Relaxed structures from a DFT study of one Cd atom on free-standing pristine monolayer 1H-MoTe2

They can include metastable forms and reference structures, such as a clean host or a free molecule. Learned potentials proposed many of the starting structures, and made any amorphous part.

A slab (CdMo21Te42), relaxed in r2SCAN+rVV10:
64
Lattice="15.928 3.0653 0 -10.6187 12.2614 0 0 0 18" pbc="T T F"
Te 1.765 1.021 5.684
Te -3.541 4.091 5.674
Te -0.003 4.082 5.684
Te 3.536 4.089 5.672
Te 7.078 4.086 5.672
Te 10.616 4.086 5.673
Te 14.159 4.086 5.684
Te 1.765 7.15 5.676
Te -5.312 7.157 5.677
Te -1.772 7.152 5.679
Te 5.307 7.153 5.673
Te 8.848 7.154 5.672
Te -7.086 10.222 5.683
Te -3.542 10.22 5.679
Te -0.001 10.218 5.68
Te 3.534 10.217 5.674
Te 7.079 10.219 5.671
Te -5.308 13.282 5.674
Te -1.767 13.283 5.677
Te 1.773 13.286 5.684
Te 5.308 13.287 5.685
Mo -0.002 2.043 7.486
Mo 3.544 2.049 7.466
Mo 7.08 2.044 7.47
Mo 10.618 2.045 7.475
Mo -1.773 5.108 7.476
Mo 1.769 5.108 7.474
Mo 5.308 5.109 7.468
Mo 8.847 5.11 7.468
Mo 12.38 5.114 7.466
Mo -3.542 8.176 7.474
Mo -0.002 8.173 7.475
Mo 3.536 8.173 7.47
Mo 7.078 8.175 7.467
Mo 10.616 8.177 7.47
Mo -8.851 11.241 7.485
Mo -5.312 11.241 7.476
Mo -1.771 11.241 7.475
Mo 1.769 11.24 7.476
Mo 5.307 11.231 7.466
Mo 8.844 11.241 7.474
Mo 3.538 14.306 7.486
Te 1.781 1.03 9.272
Te 5.311 1.026 9.267
Te -0.001 4.091 9.277
Te 3.543 4.088 9.268
Te 7.078 4.089 9.264
Te 10.614 4.092 9.267
Te 14.143 4.095 9.272
Te -5.313 7.153 9.268
Te -1.773 7.153 9.271
Te 1.769 7.152 9.269
Te 5.309 7.152 9.263
Te 8.846 7.153 9.264
Te 12.382 7.154 9.269
Te -7.079 10.216 9.278
Te -3.541 10.219 9.271
Te -0.002 10.217 9.271
Te 3.539 10.213 9.268
Te 7.075 10.214 9.267
Te -1.771 13.285 9.27
Te 1.765 13.282 9.278
Te 5.308 13.268 9.271
Cd 15.922 3.065 12.329

A slab (CdMo21Te42), relaxed in r2SCAN+rVV10:
64
Lattice="15.928 3.0653 0 -10.6187 12.2614 0 0 0 18" pbc="T T F"
Te 1.75 1.034 5.727
Te 5.295 1.031 5.716
Te -0.013 4.087 5.728
Te 3.527 4.095 5.715
Te 7.066 4.095 5.713
Te 10.608 4.096 5.716
Te 14.151 4.098 5.728
Te -5.323 7.16 5.714
Te -1.784 7.158 5.716
Te 1.757 7.157 5.715
Te 5.296 7.16 5.714
Te 8.836 7.161 5.714
Te 12.375 7.16 5.715
Te -7.095 10.227 5.716
Te -3.554 10.226 5.714
Te -0.014 10.224 5.716
Te 3.526 10.225 5.714
Te 7.065 10.226 5.713
Te -1.781 13.291 5.716
Te 1.759 13.291 5.715
Te 5.296 13.29 5.716
Mo -0.013 2.051 7.537
Mo 3.528 2.056 7.513
Mo 7.067 2.053 7.51
Mo 10.608 2.051 7.512
Mo -1.789 5.117 7.513
Mo 1.762 5.117 7.513
Mo 5.298 5.116 7.511
Mo 8.834 5.117 7.51
Mo 12.373 5.122 7.513
Mo -3.554 8.184 7.511
Mo -0.013 8.179 7.512
Mo 3.526 8.182 7.51
Mo 7.066 8.183 7.51
Mo 10.606 8.182 7.511
Mo -8.865 11.244 7.513
Mo -5.323 11.248 7.511
Mo -1.784 11.247 7.511
Mo 1.756 11.247 7.511
Mo 5.296 11.245 7.511
Mo 8.834 11.246 7.51
Mo 3.528 14.307 7.513
Te 1.768 1.023 9.316
Te 5.299 1.03 9.307
Te -0.013 4.109 9.315
Te 3.531 4.097 9.313
Te 7.067 4.095 9.308
Te 10.603 4.096 9.307
Te 14.133 4.088 9.316
Te -5.324 7.161 9.307
Te -1.785 7.163 9.308
Te 1.758 7.161 9.309
Te 5.297 7.16 9.305
Te 8.835 7.161 9.306
Te 12.371 7.163 9.314
Te -7.092 10.223 9.307
Te -3.554 10.227 9.308
Te -0.014 10.224 9.306
Te 3.526 10.224 9.307
Te 7.066 10.224 9.307
Te -1.782 13.291 9.306
Te 1.756 13.288 9.309
Te 5.296 13.285 9.312
Cd -0.019 2.054 12.287

A slab (CdMo21Te42), relaxed in r2SCAN+rVV10:
64
Lattice="15.928 3.0653 0 -10.6187 12.2614 0 0 0 18" pbc="T T F"
Te 1.768 1.047 5.732
Te 5.308 1.054 5.719
Te -3.542 4.12 5.719
Te -0.003 4.118 5.719
Te 3.538 4.117 5.718
Te 7.078 4.119 5.718
Te 10.617 4.12 5.717
Te 14.156 4.12 5.718
Te -5.313 7.186 5.719
Te -1.773 7.186 5.718
Te 1.768 7.183 5.72
Te 5.307 7.184 5.718
Te 8.847 7.185 5.718
Te 7.077 10.249 5.72
Te -7.087 10.254 5.731
Te -3.542 10.252 5.72
Te 0 10.25 5.718
Te 3.54 10.25 5.719
Te -1.771 13.315 5.718
Te 1.77 13.316 5.72
Te 5.314 13.319 5.731
Mo -0.008 2.077 7.517
Mo 3.544 2.077 7.516
Mo 7.079 2.075 7.515
Mo 10.616 2.076 7.514
Mo -1.772 5.143 7.514
Mo 1.768 5.138 7.515
Mo 5.308 5.142 7.514
Mo 8.848 5.142 7.514
Mo 12.386 5.141 7.515
Mo -7.083 8.202 7.517
Mo -3.543 8.207 7.516
Mo -0.003 8.207 7.514
Mo 3.538 8.205 7.514
Mo 7.077 8.205 7.515
Mo 10.616 8.206 7.514
Mo -8.85 11.271 7.54
Mo -5.309 11.277 7.517
Mo -1.769 11.273 7.514
Mo 1.77 11.272 7.515
Mo 5.309 11.267 7.517
Mo 3.536 14.342 7.516
Te 1.768 1.068 9.318
Te 5.312 1.056 9.317
Te -3.542 4.12 9.31
Te -0.004 4.122 9.312
Te 3.54 4.121 9.312
Te 7.078 4.12 9.309
Te 10.616 4.12 9.31
Te 14.152 4.122 9.317
Te -5.311 7.182 9.312
Te -1.772 7.186 9.311
Te 1.767 7.183 9.31
Te 5.307 7.184 9.311
Te 8.847 7.184 9.31
Te -7.069 10.243 9.32
Te 0 10.25 9.311
Te 3.537 10.247 9.312
Te 7.077 10.245 9.316
Te -3.538 10.251 9.311
Te -1.771 13.316 9.311
Te 1.765 13.316 9.311
Te 5.296 13.308 9.319
Cd -8.851 11.28 12.283

A slab (CdMo21Te42), relaxed in r2SCAN+rVV10:
64
Lattice="15.928 3.0653 0 -10.6187 12.2614 0 0 0 18" pbc="T T F"
Te 1.78 1.023 5.72
Te 14.154 4.059 5.745
Te -7.087 10.229 5.739
Te 3.543 10.209 5.715
Te 7.056 10.225 5.748
Te 1.792 13.304 5.743
Te 5.322 13.28 5.67
Te 5.314 1.027 5.784
Te -0.004 4.078 5.784
Te 3.54 4.087 5.771
Te 7.08 4.094 5.78
Te 10.619 4.091 5.788
Te 12.385 7.147 5.776
Te -5.32 7.157 5.783
Te -1.775 7.152 5.771
Te 1.766 7.15 5.77
Te 5.301 7.152 5.783
Te 8.843 7.157 5.776
Te -3.542 10.22 5.77
Te 0.004 10.222 5.783
Te -1.762 13.291 5.777
Mo 0.003 1.988 7.545
Mo -8.901 11.258 7.486
Mo 1.822 11.264 7.541
Mo 5.246 11.289 7.489
Mo 3.618 14.253 7.504
Mo 3.515 2.037 7.562
Mo 7.091 2.054 7.576
Mo -1.781 5.109 7.57
Mo 1.779 5.109 7.569
Mo 5.302 5.102 7.576
Mo 8.844 5.119 7.579
Mo 12.41 5.093 7.567
Mo -3.539 8.181 7.569
Mo 0.002 8.164 7.567
Mo 3.527 8.204 7.561
Mo 7.069 8.191 7.562
Mo 10.613 8.167 7.573
Mo -5.323 11.233 7.559
Mo -1.778 11.249 7.57
Mo 8.811 11.262 7.552
Mo 0.029 14.297 7.568
Te 14.197 4.014 9.343
Te -0.003 4.055 9.341
Te -5.336 7.167 9.349
Te -7.153 10.238 9.333
Te 0.026 10.235 9.337
Te 7.015 10.28 9.326
Te 1.852 13.283 9.344
Te 1.74 0.971 9.357
Te 5.301 1.019 9.354
Te 3.53 4.074 9.37
Te 7.078 4.093 9.377
Te 10.63 4.085 9.364
Te 12.391 7.141 9.367
Te -1.773 7.153 9.368
Te 1.772 7.158 9.364
Te 5.298 7.167 9.357
Te 8.835 7.172 9.371
Te -3.553 10.222 9.365
Te 3.559 10.272 9.363
Te -1.752 13.285 9.368
Cd 5.332 13.271 9.679
Te 5.324 13.288 12.33

A slab (CdMo21Te42), relaxed in r2SCAN+rVV10:
64
Lattice="15.928 3.0653 0 -10.6187 12.2614 0 0 0 18" pbc="T T F"
Te 1.66 1.265 5.603
Te 3.521 4.261 5.639
Te -6.92 10.002 5.614
Te -3.406 10.128 5.65
Te -0.025 4.186 5.72
Te -5.24 7.051 5.733
Te 10.589 4.046 5.8
Te 14.14 4.014 5.828
Te 7.028 4.061 5.759
Te -1.748 7.136 5.763
Te 8.828 7.129 5.787
Te 12.389 7.092 5.78
Te 1.765 7.228 5.763
Te 5.301 7.194 5.793
Te 7.025 10.243 5.822
Te 0.043 10.252 5.817
Te 3.571 10.297 5.83
Te -5.476 13.194 5.788
Te -1.811 13.261 5.764
Te 1.803 13.281 5.83
Te 5.665 13.489 6.329
Mo -7.581 11.978 7.358
Mo 6.998 1.999 7.524
Mo -0.09 2.188 7.533
Mo 3.366 2.348 7.479
Mo 1.769 5.166 7.542
Mo -3.512 8.153 7.549
Mo -5.135 10.956 7.485
Mo 8.929 11.082 7.537
Mo -1.775 5.105 7.567
Mo 5.261 5.11 7.554
Mo 8.796 5.074 7.571
Mo 12.363 5.077 7.596
Mo 10.632 8.127 7.574
Mo -0.012 8.181 7.577
Mo 3.515 8.208 7.59
Mo 7.082 8.174 7.592
Mo -1.805 11.219 7.566
Mo 1.795 11.267 7.645
Mo -0.051 14.255 7.591
Mo 5.278 11.181 7.728
Mo 3.451 14.286 7.723
Te -5.531 13.168 9.156
Te 1.646 1.031 9.261
Te 7.004 4.024 9.339
Te -7.132 10.109 9.257
Te 10.569 4.052 9.371
Te 14.155 4.121 9.408
Te 0.005 4.155 9.374
Te 3.495 4.178 9.411
Te -5.253 7.095 9.375
Te -1.771 7.136 9.367
Te 8.842 7.11 9.371
Te 12.388 7.123 9.379
Te 1.748 7.178 9.375
Te 5.297 7.153 9.364
Te -3.5 10.144 9.419
Te -0.024 10.223 9.377
Te 7.124 10.192 9.42
Te -1.876 13.261 9.357
Te 3.498 10.184 9.482
Te 1.678 13.275 9.481
Te 5.098 13.17 9.692
Cd -8.916 11.176 12.397

A slab (CdMo21Te42), relaxed in r2SCAN+rVV10:
64
Lattice="15.928 3.0653 0 -10.6187 12.2614 0 0 0 18" pbc="T T F"
Te 3.553 4.296 7.099
Te -3.404 10.112 7.087
Te 4.983 13.041 7.052
Te 1.812 1.264 7.173
Te -0.017 4.134 7.173
Te 7.045 4.094 7.21
Te 10.564 4.063 7.213
Te 14.101 4.051 7.223
Te -5.239 7.095 7.166
Te -1.766 7.108 7.191
Te 12.381 7.112 7.207
Te 1.722 7.161 7.194
Te 5.322 7.205 7.201
Te 8.843 7.159 7.206
Te -6.985 10.117 7.225
Te 3.431 10.124 7.162
Te -0.023 10.196 7.204
Te 7.059 10.262 7.232
Te 1.611 13.237 7.164
Te -1.848 13.253 7.188
Te -5.37 13.233 7.28
Mo 7.062 2.042 9.001
Mo -0.087 2.169 9.001
Mo 3.522 2.458 9.001
Mo -1.768 5.097 9.001
Mo 1.765 5.141 9.001
Mo 8.808 5.116 9.001
Mo 12.343 5.076 9.001
Mo 5.29 5.173 9.001
Mo -6.959 8.042 9.001
Mo -3.493 8.148 9.002
Mo 3.49 8.144 9.001
Mo -0.038 8.158 9.002
Mo 7.084 8.201 9.001
Mo 10.633 8.16 9.001
Mo -4.993 10.966 9.002
Mo 5.13 11.098 9.001
Mo -1.794 11.207 9.002
Mo 1.726 11.212 9.001
Cd -9.919 11.579 8.999
Mo -7.284 12.123 9.001
Mo 3.29 14.217 9
Mo -0.113 14.253 9.001
Te -5.37 13.232 10.722
Te 1.812 1.263 10.828
Te -0.017 4.133 10.829
Te 7.045 4.094 10.793
Te 10.564 4.063 10.789
Te 14.102 4.05 10.777
Te -5.24 7.095 10.837
Te -1.766 7.107 10.812
Te 12.381 7.111 10.795
Te 1.722 7.161 10.809
Te 5.322 7.205 10.801
Te 8.843 7.159 10.796
Te -6.987 10.117 10.778
Te 3.431 10.125 10.84
Te -0.023 10.196 10.799
Te 7.059 10.262 10.77
Te 1.612 13.238 10.837
Te -1.848 13.253 10.815
Te 3.553 4.295 10.903
Te -3.404 10.111 10.916
Te 4.985 13.042 10.948

A slab (CdMo21Te42), relaxed in r2SCAN+rVV10:
64
Lattice="15.928 3.0653 0 -10.6187 12.2614 0 0 0 18" pbc="T T F"
Te 7.061 4.078 7.031
Te 8.863 7.143 7.03
Te 5.308 7.172 7.03
Te -3.514 4.077 7.101
Te -0.009 4.139 7.058
Te 3.506 4.085 7.095
Te 10.635 4.061 7.094
Te -1.778 7.148 7.08
Te 1.761 7.149 7.068
Te -5.311 7.16 7.068
Te -7.032 10.199 7.059
Te -3.542 10.225 7.081
Te 0.005 10.215 7.08
Te 3.533 10.248 7.101
Te 7.092 10.247 7.095
Te -5.334 13.265 7.1
Te -1.765 13.279 7.069
Te 1.727 13.252 7.059
Te 1.728 1.01 7.363
Te 14.187 4.06 7.363
Te 5.316 13.326 7.364
Mo 7.082 2.041 8.849
Mo 5.309 5.141 8.832
Mo 8.82 5.095 8.832
Mo 3.534 8.172 8.848
Mo 7.103 8.158 8.832
Mo 10.616 8.18 8.848
Mo 3.634 2.107 8.942
Mo -1.739 5.135 8.915
Mo 1.728 5.138 8.906
Mo 12.283 5.16 8.942
Mo -7.035 8.195 8.906
Mo -3.542 8.179 8.867
Mo -0.007 8.173 8.867
Mo 5.314 11.126 8.942
Mo -5.304 11.2 8.915
Mo -1.767 11.236 8.867
Mo 1.728 11.254 8.915
Mo -0.008 14.257 8.906
Mo -0.013 2.412 9.053
Mo -8.527 11.067 9.053
Mo 3.225 14.113 9.054
Cd -0.002 0.002 10.089
Te 7.056 4.098 10.63
Te 8.849 7.13 10.63
Te 5.327 7.166 10.63
Te 10.501 4.07 10.679
Te -3.579 4.171 10.69
Te 3.581 4.197 10.678
Te -5.28 7.125 10.669
Te -1.782 7.196 10.678
Te 1.776 7.194 10.668
Te 3.484 10.144 10.69
Te 7.15 10.127 10.678
Te -3.499 10.205 10.678
Te -0.034 10.187 10.678
Te -5.219 13.274 10.691
Te -1.811 13.27 10.668
Te -0.002 4.312 10.874
Te -6.886 10.107 10.873
Te 1.573 13.171 10.873
Te 2.113 1.24 10.97
Te 13.796 4.277 10.97
Te 5.324 12.878 10.969

A slab (CdMo21Te42), relaxed in r2SCAN+rVV10:
64
Lattice="15.928 3.0653 0 -10.6187 12.2614 0 0 0 18" pbc="T T F"
Cd 3.554 14.315 5.718
Te 1.785 1.032 8.682
Te 5.321 1.03 8.688
Te -3.53 4.098 8.686
Te 0.013 4.097 8.687
Te 3.552 4.096 8.689
Te 7.089 4.096 8.688
Te 10.626 4.097 8.683
Te 14.169 4.108 8.68
Te -5.299 7.161 8.688
Te -1.76 7.159 8.688
Te 1.781 7.159 8.687
Te 5.32 7.16 8.69
Te 8.859 7.161 8.688
Te -7.065 10.227 8.687
Te -3.527 10.226 8.688
Te 0.01 10.223 8.688
Te 3.55 10.221 8.683
Te 7.091 10.223 8.686
Te -1.761 13.292 8.688
Te 1.769 13.285 8.679
Te 5.331 13.285 8.681
Mo 0.016 2.051 10.482
Mo 3.551 2.051 10.484
Mo 7.089 2.053 10.485
Mo 10.628 2.055 10.483
Mo -1.759 5.115 10.483
Mo 1.781 5.118 10.485
Mo 5.321 5.117 10.485
Mo 8.858 5.117 10.484
Mo 12.395 5.118 10.483
Mo -7.071 8.183 10.483
Mo -3.529 8.183 10.484
Mo 0.011 8.18 10.485
Mo 3.549 8.181 10.484
Mo 7.09 8.183 10.485
Mo 10.63 8.183 10.484
Mo -5.296 11.248 10.484
Mo -1.758 11.248 10.484
Mo 1.784 11.244 10.483
Mo 5.318 11.242 10.482
Mo -8.835 11.253 10.482
Mo 3.55 14.313 10.46
Te 1.781 1.03 12.28
Te 5.321 1.03 12.281
Te -3.529 4.094 12.28
Te 0.011 4.093 12.279
Te 3.551 4.095 12.281
Te 7.09 4.096 12.282
Te 10.629 4.095 12.279
Te 14.169 4.088 12.268
Te -5.3 7.161 12.279
Te -1.759 7.159 12.28
Te 1.78 7.16 12.282
Te 5.32 7.161 12.281
Te 8.86 7.161 12.281
Te -7.069 10.227 12.279
Te -3.527 10.226 12.281
Te 0.013 10.226 12.279
Te 3.551 10.225 12.28
Te 7.088 10.227 12.28
Te -1.757 13.292 12.279
Te 1.787 13.295 12.269
Te 5.314 13.295 12.267

A slab (CdMo21Te42), relaxed in r2SCAN+rVV10:
64
Lattice="15.928 3.0653 0 -10.6187 12.2614 0 0 0 18" pbc="T T F"
Te 3.526 4.292 7.087
Te -3.371 10.14 7.097
Te 4.936 13.149 7.059
Te 1.72 1.166 7.222
Te 7.043 4.113 7.202
Te 10.583 4.085 7.209
Te 14.157 4.055 7.236
Te -0.005 4.16 7.151
Te -5.254 7.102 7.181
Te -1.77 7.118 7.197
Te 12.397 7.116 7.197
Te 1.72 7.178 7.185
Te 5.303 7.199 7.208
Te 8.849 7.161 7.209
Te 3.439 10.145 7.154
Te -6.841 10.157 7.174
Te -0.001 10.209 7.198
Te 7.049 10.222 7.217
Te -1.839 13.28 7.193
Te 1.613 13.255 7.16
Te 5.227 1.034 7.28
Mo 7.059 2.078 8.999
Mo -0.068 2.219 8.999
Mo 3.452 2.483 9
Mo -1.761 5.091 8.999
Mo 8.813 5.118 8.999
Mo 12.365 5.092 8.999
Mo 1.757 5.163 9
Mo 5.275 5.158 8.999
Mo -3.498 8.169 8.999
Mo -0.031 8.171 8.999
Mo 3.472 8.16 8.999
Mo 7.078 8.194 8.999
Mo 10.656 8.154 8.999
Mo -4.961 11.046 8.999
Mo 5.123 11.089 9
Mo 8.936 11.12 9
Mo -1.758 11.225 8.999
Mo 1.741 11.231 8.999
Mo -7.305 12.183 9
Cd 6.849 13.223 9.001
Mo 3.306 14.231 8.999
Mo -0.09 14.284 8.999
Te 5.228 1.034 10.719
Te 1.72 1.167 10.777
Te 7.043 4.113 10.796
Te 10.582 4.085 10.789
Te 14.157 4.055 10.763
Te -0.005 4.16 10.847
Te -5.253 7.101 10.818
Te -1.769 7.118 10.802
Te 12.397 7.116 10.802
Te 1.72 7.178 10.814
Te 5.303 7.199 10.791
Te 8.849 7.161 10.79
Te 3.439 10.144 10.845
Te -6.84 10.157 10.826
Te -0.001 10.209 10.8
Te 7.049 10.222 10.782
Te -1.839 13.28 10.805
Te 1.613 13.255 10.839
Te 3.526 4.293 10.912
Te -3.37 10.14 10.902
Te 4.934 13.149 10.941

A slab (CdMo21Te42), relaxed in r2SCAN+rVV10:
64
Lattice="15.928 3.0653 0 -10.6187 12.2614 0 0 0 18" pbc="T T F"
Cd -8.93 11.201 5.607
Te 5.072 13.179 8.306
Te 3.473 10.193 8.519
Te 1.652 13.284 8.519
Te 10.542 4.061 8.626
Te 14.126 4.13 8.585
Te -0.022 4.161 8.626
Te 3.469 4.188 8.587
Te -5.28 7.103 8.625
Te -1.797 7.143 8.63
Te 8.814 7.118 8.626
Te 12.361 7.13 8.619
Te 1.721 7.186 8.621
Te 5.271 7.161 8.635
Te -3.525 10.151 8.578
Te -0.051 10.23 8.62
Te 7.097 10.199 8.573
Te -1.904 13.268 8.641
Te 1.622 1.043 8.737
Te 6.977 4.032 8.659
Te -7.156 10.117 8.742
Te -5.558 13.175 8.84
Mo 5.259 11.188 10.27
Mo 3.428 14.302 10.274
Mo -1.802 5.113 10.431
Mo 5.234 5.119 10.443
Mo 8.769 5.082 10.427
Mo 12.338 5.082 10.402
Mo 10.604 8.132 10.424
Mo -3.536 8.161 10.449
Mo -0.038 8.188 10.421
Mo 3.488 8.214 10.407
Mo 7.057 8.185 10.406
Mo -1.831 11.226 10.432
Mo 1.767 11.274 10.353
Mo -0.08 14.265 10.407
Mo 6.97 2.006 10.473
Mo -0.122 2.19 10.465
Mo 3.34 2.357 10.518
Mo 1.743 5.176 10.456
Mo -5.16 10.964 10.513
Mo 8.897 11.088 10.46
Mo -7.605 11.987 10.637
Te 5.637 13.497 11.667
Te 14.112 4.023 12.174
Te 7.001 4.068 12.238
Te 10.562 4.054 12.198
Te -1.774 7.143 12.235
Te 8.801 7.136 12.212
Te 12.361 7.099 12.218
Te 1.738 7.237 12.235
Te 5.274 7.203 12.204
Te 6.999 10.25 12.18
Te 0.016 10.259 12.182
Te 3.545 10.304 12.165
Te -5.503 13.201 12.21
Te -1.839 13.268 12.234
Te 1.776 13.291 12.165
Te -0.051 4.191 12.275
Te -5.267 7.06 12.262
Te -3.432 10.135 12.348
Te 1.635 1.273 12.393
Te 3.494 4.271 12.358
Te -6.947 10.011 12.382

A slab (CdMo21Te42), relaxed in r2SCAN+rVV10:
64
Lattice="15.928 3.0653 0 -10.6187 12.2614 0 0 0 18" pbc="T T F"
Te 1.755 1.005 5.669
Te 3.521 4.073 5.721
Te 14.15 4.089 5.74
Te -5.34 13.275 5.733
Te 5.287 13.259 5.717
Te -0.032 4.039 5.751
Te 7.056 4.075 5.783
Te 10.598 4.078 5.777
Te -5.345 7.141 5.777
Te -1.801 7.129 5.776
Te 1.737 7.125 5.785
Te 5.282 7.136 5.771
Te 8.82 7.143 5.781
Te 12.36 7.138 5.789
Te -7.136 10.211 5.753
Te -3.579 10.204 5.784
Te -0.033 10.199 5.771
Te 3.509 10.199 5.771
Te 7.043 10.202 5.783
Te -1.799 13.267 5.769
Te 1.746 13.27 5.783
Mo 0.041 1.959 7.505
Mo 3.472 2.038 7.483
Mo 1.744 5.038 7.548
Mo -8.947 11.284 7.493
Mo 3.564 14.313 7.54
Mo 7.038 2.018 7.558
Mo 10.582 2.036 7.569
Mo -1.78 5.077 7.568
Mo 5.259 5.087 7.56
Mo 8.832 5.102 7.575
Mo 12.39 5.081 7.569
Mo -3.573 8.15 7.574
Mo -0.038 8.157 7.571
Mo 3.52 8.156 7.57
Mo 7.042 8.152 7.577
Mo 10.584 8.167 7.58
Mo -5.375 11.247 7.551
Mo -1.797 11.23 7.569
Mo 1.743 11.213 7.568
Mo 8.809 11.24 7.564
Mo 5.27 11.254 7.563
Te 5.211 1.023 9.337
Te 0.007 3.993 9.34
Te 14.209 4.065 9.35
Te 1.738 7.104 9.344
Te -3.595 10.216 9.349
Te -7.174 10.267 9.324
Te 1.768 13.283 9.337
Te 3.485 4.016 9.353
Te 7.043 4.066 9.353
Te 10.607 4.072 9.368
Te -1.795 7.123 9.369
Te 5.271 7.122 9.37
Te 8.818 7.14 9.377
Te 12.37 7.132 9.365
Te -5.352 7.155 9.372
Te -0.031 10.201 9.368
Te 3.514 10.207 9.364
Te 7.039 10.215 9.359
Te -1.811 13.27 9.365
Te 5.299 13.323 9.365
Cd 1.763 0.995 9.681
Te 1.768 1.039 12.331
